Relaxed structures: Fm-3m Ag(110) on Pm-3m BaSnO3(110)

2 cells of Ag(110) on 1 of BaSnO3(110), with [001] along [001]; the film is strained by +1.0% and +1.0% in the plane and −0.6% along its normal. The learned potential PET-MAD placed the film on the substrate, for up to three pairs of terminations. DFT then relaxed up to 6 Å on each side of the interface, with the rest of the substrate held and the rest of the film rigid, and the same atoms of each slab alone.

The interface (16 Ag, 7 Ba, 21 O and 7 Sn atoms), relaxed in r2SCAN+rVV10:
51
Lattice="4.1233 0 0 0 5.8312 0 0 0 44.8" pbc="T T F"
O 2.063 4.471 6.651
Ba 0.001 5.684 7.66
O 0.001 2.621 7.803
Sn 2.063 2.974 7.9
O 2.062 1.304 9.099
O 2.058 4.23 9.472
O 4.123 0.017 10.73
Sn 2.061 5.826 10.735
Ba 4.121 2.889 10.781
O 2.062 1.458 12.204
O 2.062 4.373 12.204
Ba 0 0 13.661
O 0 2.916 13.661
Sn 2.062 2.916 13.661
O 2.062 1.458 15.119
O 2.062 4.373 15.119
O 0 0 16.577
Sn 2.062 0 16.577
Ba 0 2.916 16.577
O 2.062 1.458 18.035
O 2.062 4.373 18.035
Ba 0 0 19.492
O 0 2.916 19.492
Sn 2.062 2.916 19.492
O 2.062 1.458 20.95
O 2.062 4.373 20.95
O 0 0.009 22.426
Ba 0 2.9 22.399
Sn 2.062 5.827 22.408
O 2.062 4.295 23.771
O 2.062 1.369 23.978
O 0.001 2.787 25.308
Sn 2.063 2.976 25.32
Ba 0.001 5.796 25.335
O 2.063 4.603 26.545
Ag 2.068 0.128 28.332
Ag 2.069 2.947 28.252
Ag 0.007 1.556 29.623
Ag 0.007 4.46 29.669
Ag 2.07 0.108 31.106
Ag 2.07 3.011 31.081
Ag 0.008 1.564 32.514
Ag 0.008 4.474 32.524
Ag 2.07 0.104 33.966
Ag 2.07 3.019 33.966
Ag 0.007 1.564 35.374
Ag 0.007 4.48 35.374
Ag 2.067 0.103 36.872
Ag 2.067 3.018 36.872
Ag 0.004 1.56 38.168
Ag 0.004 4.475 38.168

The slab of Pm-3m BaSnO3(110) alone (7 Ba, 21 O and 7 Sn atoms), relaxed in r2SCAN+rVV10:
35
Lattice="4.1233 0 0 0 5.8312 0 0 0 33.6" pbc="T T F"
O 2.063 4.471 6.875
Ba 0.001 5.684 7.884
O 0.001 2.621 8.028
Sn 2.063 2.974 8.125
O 2.062 1.304 9.323
O 2.058 4.23 9.696
O 4.123 0.017 10.955
Ba 4.121 2.889 11.005
Sn 2.061 5.826 10.959
O 2.062 1.458 12.428
O 2.062 4.373 12.428
Ba 0 0 13.886
O 0 2.916 13.886
Sn 2.062 2.916 13.886
O 2.062 1.458 15.343
O 2.062 4.373 15.343
O 0 0 16.801
Sn 2.062 0 16.801
Ba 0 2.916 16.801
O 2.062 1.458 18.259
O 2.062 4.373 18.259
Ba 0 0 19.717
O 0 2.916 19.717
Sn 2.062 2.916 19.717
O 2.062 1.458 21.174
O 2.062 4.373 21.174
O 0 0.017 22.638
Ba 0 2.89 22.603
Sn 2.062 5.83 22.646
O 2.062 4.24 23.906
O 2.062 1.321 24.264
Sn 2.062 2.98 25.474
O 0.001 2.646 25.556
Ba 0.001 5.698 25.727
O 2.063 4.464 26.722

The strained slab of Fm-3m Ag(110) alone (16 Ag atoms), relaxed in r2SCAN+rVV10:
16
Lattice="4.1233 0 0 0 5.8312 0 0 0 23.04" pbc="T T F"
Ag 2.07 0.097 6.597
Ag 2.07 3.012 6.597
Ag 0.01 1.554 7.894
Ag 0.01 4.47 7.892
Ag 2.073 0.095 9.396
Ag 2.071 3.012 9.396
Ag 0.011 1.556 10.798
Ag 0.011 4.471 10.797
Ag 2.074 0.098 12.241
Ag 2.074 3.014 12.241
Ag 0.011 1.559 13.649
Ag 0.011 4.474 13.649
Ag 2.071 0.097 15.147
Ag 2.071 3.013 15.147
Ag 0.007 1.554 16.443
Ag 0.007 4.47 16.443
